Relaxed crystal structures

CsSc4As2Te3 (P-6m2), relaxed in r2SCAN+rVV10:
{"group": "P-6m2", "cell": {"a": 4.047, "c": 18.683}, "sites": [["Te", "1a", 0, 0, 0], ["Sc", "2h", "1/3", "2/3", 0.0997], ["As", "2i", "2/3", "1/3", 0.1741], ["Sc", "2g", 0, 0, 0.2562], ["Te", "2h", "1/3", "2/3", 0.3474], ["Cs", "1f", "2/3", "1/3", 0.5]]}

CsSc12As6Te9 (P-62m), relaxed in r2SCAN+rVV10:
{"group": "P-62m", "cell": {"a": 6.936, "c": 19.101}, "sites": [["Te", "3f", 0.3331, 0, 0], ["Sc", "6i", 0.6662, 0, 0.0992], ["As", "2e", 0, 0, 0.1713], ["As", "4h", "1/3", "2/3", 0.1714], ["Sc", "6i", 0.3317, 0, 0.2578], ["Te", "6i", 0.6631, 0, 0.344], ["Cs", "1b", 0, 0, 0.5]]}

CsSc18As12Te9 (P-62m), relaxed in r2SCAN+rVV10:
{"group": "P-62m", "cell": {"a": 6.839, "c": 25.482}, "sites": [["Te", "3f", 0.3334, 0, 0], ["Sc", "2e", 0, 0, 0.0749], ["Sc", "4h", "1/3", "2/3", 0.0749], ["As", "6i", 0.6668, 0, 0.1299], ["Sc", "6i", 0.3337, 0, 0.1937], ["As", "2e", 0, 0, 0.2516], ["As", "4h", "1/3", "2/3", 0.2517], ["Sc", "6i", 0.6681, 0, 0.3151], ["Te", "6i", 0.3372, 0, 0.3821], ["Cs", "1b", 0, 0, 0.5]]}

CsSc18As12Te9 (P-62m), relaxed in r2SCAN:
{"group": "P-62m", "cell": {"a": 6.878, "c": 25.677}, "sites": [["Te", "3f", 0.3334, 0, 0], ["Sc", "2e", 0, 0, 0.0746], ["Sc", "4h", "1/3", "2/3", 0.0746], ["As", "6i", 0.6667, 0, 0.1291], ["Sc", "6i", 0.3336, 0, 0.1932], ["As", "2e", 0, 0, 0.25], ["As", "4h", "1/3", "2/3", 0.2501], ["Sc", "6i", 0.6678, 0, 0.314], ["Te", "6i", 0.3361, 0, 0.3796], ["Cs", "1b", 0, 0, 0.5]]}

CsSc21As18Te6 (P-31m), relaxed in r2SCAN+rVV10:
{"group": "P-31m", "cell": {"a": 6.714, "c": 28.66}, "sites": [["Sc", "1a", 0, 0, 0], ["Sc", "2c", "1/3", "2/3", 0], ["As", "6k", 0.3333, 0, 0.0548], ["Sc", "6k", 0.6667, 0, 0.1096], ["As", "2e", 0, 0, 0.1645], ["As", "4h", "1/3", "2/3", 0.1645], ["Sc", "6k", 0.3334, 0, 0.2194], ["As", "6k", 0.6673, 0, 0.2745], ["Sc", "2e", 0, 0, 0.3302], ["Sc", "4h", "1/3", "2/3", 0.3294], ["Te", "6k", 0.3372, 0, 0.3928], ["Cs", "1b", 0, 0, 0.5]]}

KSc28As24Te8 (P-3m1), relaxed in r2SCAN+rVV10:
{"group": "P-3m1", "cell": {"a": 7.75, "c": 27.754}, "sites": [["Sc", "1a", 0, 0, 0], ["Sc", "3e", 0.5, 0, 0], ["As", "2d", "2/3", "1/3", 0.0566], ["As", "6i", 0.1667, 0.8333, 0.0566], ["Sc", "2d", "1/3", "2/3", 0.1133], ["Sc", "6i", 0.8334, 0.1666, 0.1133], ["As", "2c", 0, 0, 0.1699], ["As", "6i", 0.5, 0.5, 0.1699], ["Sc", "2d", "2/3", "1/3", 0.2268], ["Sc", "6i", 0.1668, 0.8332, 0.2268], ["As", "2d", "1/3", "2/3", 0.2837], ["As", "6i", 0.8336, 0.1664, 0.2834], ["Sc", "2c", 0, 0, 0.341], ["Sc", "6i", 0.501, 0.499, 0.3406], ["Te", "2d", "2/3", "1/3", 0.4067], ["Te", "6i", 0.1687, 0.8313, 0.4056], ["K", "1b", 0, 0, 0.5]]}

KSc32As28Te8 (P-6m2), relaxed in r2SCAN+rVV10:
{"group": "P-6m2", "cell": {"a": 7.747, "c": 30.934}, "sites": [["As", "1a", 0, 0, 0], ["As", "3j", 0.5, 0.5, 0], ["Sc", "2i", "2/3", "1/3", 0.0533], ["Sc", "6n", 0.1667, 0.8333, 0.0533], ["As", "2h", "1/3", "2/3", 0.1034], ["As", "6n", 0.8333, 0.1667, 0.1034], ["Sc", "2g", 0, 0, 0.1545], ["Sc", "6n", 0.5001, 0.4999, 0.1546], ["As", "2i", "2/3", "1/3", 0.2052], ["As", "6n", 0.1666, 0.8334, 0.2051], ["Sc", "2h", "1/3", "2/3", 0.2562], ["Sc", "6n", 0.8335, 0.1665, 0.2564], ["As", "2g", 0, 0, 0.3072], ["As", "6n", 0.4996, 0.5004, 0.3069], ["Sc", "2i", "2/3", "1/3", 0.3577], ["Sc", "6n", 0.1671, 0.8329, 0.3586], ["Te", "2h", "1/3", "2/3", 0.4176], ["Te", "6n", 0.8306, 0.1694, 0.4163], ["K", "1b", 0, 0, 0.5]]}

Sc28InAs24Te8 (P-3m1), no spin, relaxed in r2SCAN+rVV10:
{"group": "P-3m1", "cell": {"a": 7.794, "c": 25.82}, "sites": [["Sc", "1a", 0, 0, 0], ["Sc", "3e", 0.5, 0, 0], ["As", "2d", "2/3", "1/3", 0.0606], ["As", "6i", 0.1667, 0.8333, 0.0605], ["Sc", "2d", "1/3", "2/3", 0.1209], ["Sc", "6i", 0.8336, 0.1664, 0.121], ["As", "2c", 0, 0, 0.1818], ["As", "6i", 0.4999, 0.5001, 0.1816], ["Sc", "2d", "2/3", "1/3", 0.2417], ["Sc", "6i", 0.1675, 0.8325, 0.2423], ["As", "2d", "1/3", "2/3", 0.3047], ["As", "6i", 0.8339, 0.1661, 0.3023], ["Sc", "2c", 0, 0, 0.3629], ["Sc", "6i", 0.5052, 0.4948, 0.3634], ["Te", "2d", "2/3", "1/3", 0.4341], ["Te", "6i", 0.1721, 0.8279, 0.4324], ["In", "1b", 0, 0, 0.5]]}

Sc28InAs18Te14 (P-3m1), no spin, relaxed in r2SCAN+rVV10:
{"group": "P-3m1", "cell": {"a": 7.912, "c": 27.531}, "sites": [["Sc", "1a", 0, 0, 0], ["Sc", "3e", 0.5, 0, 0], ["As", "2d", "2/3", "1/3", 0.0564], ["As", "6i", 0.1666, 0.8334, 0.0559], ["Sc", "2d", "1/3", "2/3", 0.11], ["Sc", "6i", 0.8355, 0.1645, 0.1109], ["As", "2c", 0, 0, 0.1706], ["As", "6i", 0.4998, 0.5002, 0.1676], ["Sc", "2d", "2/3", "1/3", 0.2179], ["Sc", "6i", 0.1747, 0.8253, 0.2219], ["As", "2d", "1/3", "2/3", 0.2868], ["Te", "6i", 0.8335, 0.1665, 0.2864], ["Sc", "2c", 0, 0, 0.3552], ["Sc", "6i", 0.4937, 0.5063, 0.3519], ["Te", "2d", "2/3", "1/3", 0.4094], ["Te", "6i", 0.1679, 0.8321, 0.4145], ["In", "1b", 0, 0, 0.5]]}

NaSc28As24Te8 (P-3m1), relaxed in r2SCAN+rVV10:
{"group": "P-3m1", "cell": {"a": 7.763, "c": 26.477}, "sites": [["Sc", "1a", 0, 0, 0], ["Sc", "3e", 0.5, 0, 0], ["As", "2d", "2/3", "1/3", 0.0593], ["As", "6i", 0.1667, 0.8333, 0.0593], ["Sc", "2d", "1/3", "2/3", 0.1185], ["Sc", "6i", 0.8334, 0.1666, 0.1185], ["As", "2c", 0, 0, 0.1778], ["As", "6i", 0.5, 0.5, 0.1778], ["Sc", "2d", "2/3", "1/3", 0.2372], ["Sc", "6i", 0.1669, 0.8331, 0.2372], ["As", "2d", "1/3", "2/3", 0.2967], ["As", "6i", 0.8338, 0.1662, 0.2964], ["Sc", "2c", 0, 0, 0.3568], ["Sc", "6i", 0.5015, 0.4985, 0.3562], ["Te", "2d", "2/3", "1/3", 0.4254], ["Te", "6i", 0.1702, 0.8298, 0.4239], ["Na", "1b", 0, 0, 0.5]]}

KSc27As24Te6 (P31m), relaxed in r2SCAN+rVV10:
{"group": "P31m", "cell": {"a": 6.709, "c": 34.105}, "sites": [["Sc", "3c", 0.3333, 0, 0], ["As", "3c", 0.6667, 0, 0.0461], ["Sc", "1a", 0, 0, 0.0921], ["Sc", "2b", "1/3", "2/3", 0.0921], ["As", "3c", 0.3333, 0, 0.1383], ["Sc", "3c", 0.6667, 0, 0.1843], ["As", "1a", 0, 0, 0.2305], ["As", "2b", "1/3", "2/3", 0.2305], ["Sc", "3c", 0.3335, 0, 0.2767], ["As", "3c", 0.6673, 0, 0.323], ["Sc", "1a", 0, 0, 0.3698], ["Sc", "2b", "1/3", "2/3", 0.3691], ["Te", "3c", 0.3377, 0, 0.4225], ["K", "1a", 0, 0, 0.5004], ["Te", "3c", 0.3384, 0, 0.5776], ["Sc", "3c", 0.6681, 0, 0.6306], ["As", "1a", 0, 0, 0.6771], ["As", "2b", "1/3", "2/3", 0.677], ["Sc", "3c", 0.3337, 0, 0.7233], ["As", "3c", 0.6668, 0, 0.7695], ["Sc", "1a", 0, 0, 0.8157], ["Sc", "2b", "1/3", "2/3", 0.8157], ["As", "3c", 0.3334, 0, 0.8617], ["Sc", "3c", 0.6667, 0, 0.9079], ["As", "1a", 0, 0, 0.9539], ["As", "2b", "1/3", "2/3", 0.9539]]}

NaSc36As32Te8 (P3m1), relaxed in r2SCAN+rVV10:
{"group": "P3m1", "cell": {"a": 7.742, "c": 33.18}, "sites": [["Sc", "1c", "2/3", "1/3", 0], ["Sc", "3d", 0.1667, 0.8333, 0], ["As", "1b", "1/3", "2/3", 0.0474], ["As", "3d", 0.8333, 0.1667, 0.0474], ["Sc", "1a", 0, 0, 0.0948], ["Sc", "3d", 0.5, 0.5, 0.0948], ["As", "1c", "2/3", "1/3", 0.1422], ["As", "3d", 0.1667, 0.8333, 0.1422], ["Sc", "1b", "1/3", "2/3", 0.1897], ["Sc", "3d", 0.8334, 0.1666, 0.1897], ["As", "1a", 0, 0, 0.237], ["As", "3d", 0.5, 0.5, 0.237], ["Sc", "1c", "2/3", "1/3", 0.2847], ["Sc", "3d", 0.1668, 0.8332, 0.2847], ["As", "1b", "1/3", "2/3", 0.3323], ["As", "3d", 0.8336, 0.1664, 0.332], ["Sc", "1a", 0, 0, 0.3801], ["Sc", "3d", 0.5012, 0.4988, 0.3798], ["Te", "1c", "2/3", "1/3", 0.4351], ["Te", "3d", 0.169, 0.831, 0.4343], ["Na", "1a", 0, 0, 0.5003], ["Te", "1c", "2/3", "1/3", 0.5648], ["Te", "3d", 0.1692, 0.8308, 0.5658], ["Sc", "1b", "1/3", "2/3", 0.6205], ["Sc", "3d", 0.8329, 0.1671, 0.6199], ["As", "1a", 0, 0, 0.6677], ["As", "3d", 0.5002, 0.4998, 0.668], ["Sc", "1c", "2/3", "1/3", 0.7154], ["Sc", "3d", 0.1665, 0.8335, 0.7153], ["As", "1b", "1/3", "2/3", 0.7629], ["As", "3d", 0.8334, 0.1666, 0.763], ["Sc", "1a", 0, 0, 0.8103], ["Sc", "3d", 0.5, 0.5, 0.8103], ["As", "1c", "2/3", "1/3", 0.8578], ["As", "3d", 0.1667, 0.8333, 0.8578], ["Sc", "1b", "1/3", "2/3", 0.9052], ["Sc", "3d", 0.8333, 0.1667, 0.9052], ["As", "1a", 0, 0, 0.9526], ["As", "3d", 0.5, 0.5, 0.9526]]}

NaSc36As32Te8 (R-3m), relaxed in r2SCAN+rVV10:
{"group": "R-3m", "cell": {"a": 7.746, "c": 98.569}, "sites": [["Sc", "3a", 0, 0, 0], ["Sc", "9e", 0.5, 0, 0], ["As", "6c", 0, 0, 0.3493], ["As", "18h", 0.8333, 0.1667, 0.0159], ["Sc", "6c", 0, 0, 0.6985], ["Sc", "18h", 0.1667, 0.8333, 0.0318], ["As", "6c", 0, 0, 0.0478], ["As", "18h", 0.5, 0.5, 0.0478], ["Sc", "6c", 0, 0, 0.397], ["Sc", "18h", 0.8333, 0.1667, 0.0637], ["As", "6c", 0, 0, 0.7464], ["As", "18h", 0.1668, 0.8332, 0.0797], ["Sc", "6c", 0, 0, 0.0956], ["Sc", "18h", 0.4998, 0.5002, 0.0957], ["As", "6c", 0, 0, 0.4451], ["As", "18h", 0.8339, 0.1661, 0.1116], ["Sc", "6c", 0, 0, 0.7941], ["Sc", "18h", 0.1662, 0.8338, 0.1278], ["Te", "6c", 0, 0, 0.1465], ["Te", "18h", 0.5039, 0.4961, 0.146], ["Na", "3b", 0, 0, 0.5]]}

NaSc36As32Te8 (C2/m), relaxed in r2SCAN+rVV10:
{"group": "C2/m", "cell": {"a": 13.466, "b": 7.778, "c": 32.313, "beta": 94.32}, "sites": [["Na", "2a", 0, 0, 0], ["Sc", "4e", 0.25, 0.25, 0], ["Te", "4i", 0.1828, 0, 0.0579], ["Te", "4i", 0.6653, 0, 0.0535], ["Te", "8j", 0.4189, 0.2393, 0.0584], ["Sc", "4i", 0.8447, 0, 0.1127], ["Sc", "8j", 0.5969, 0.2472, 0.1142], ["As", "4i", 0.5216, 0, 0.1594], ["As", "4i", 0.0217, 0, 0.1593], ["As", "8j", 0.2712, 0.2501, 0.1593], ["Sc", "4i", 0.6973, 0, 0.208], ["Sc", "4i", 0.199, 0, 0.2074], ["Sc", "8j", 0.4455, 0.2469, 0.2074], ["As", "4i", 0.8733, 0, 0.257], ["As", "4i", 0.3726, 0, 0.2567], ["As", "8j", 0.1221, 0.2489, 0.257], ["Sc", "4i", 0.0481, 0, 0.305], ["Sc", "4i", 0.5485, 0, 0.3052], ["Sc", "8j", 0.2977, 0.2506, 0.3052], ["As", "4i", 0.2238, 0, 0.3542], ["As", "4i", 0.7236, 0, 0.3541], ["As", "8j", 0.4734, 0.2497, 0.3542], ["Sc", "4i", 0.399, 0, 0.4026], ["Sc", "4i", 0.8992, 0, 0.4026], ["Sc", "8j", 0.1489, 0.2497, 0.4026], ["As", "4i", 0.5746, 0, 0.4514], ["As", "4i", 0.0745, 0, 0.4513], ["As", "8j", 0.3245, 0.2501, 0.4514], ["Sc", "4i", 0.2501, 0, 0.5001], ["Sc", "4h", 0, 0.2502, 0.5]]}
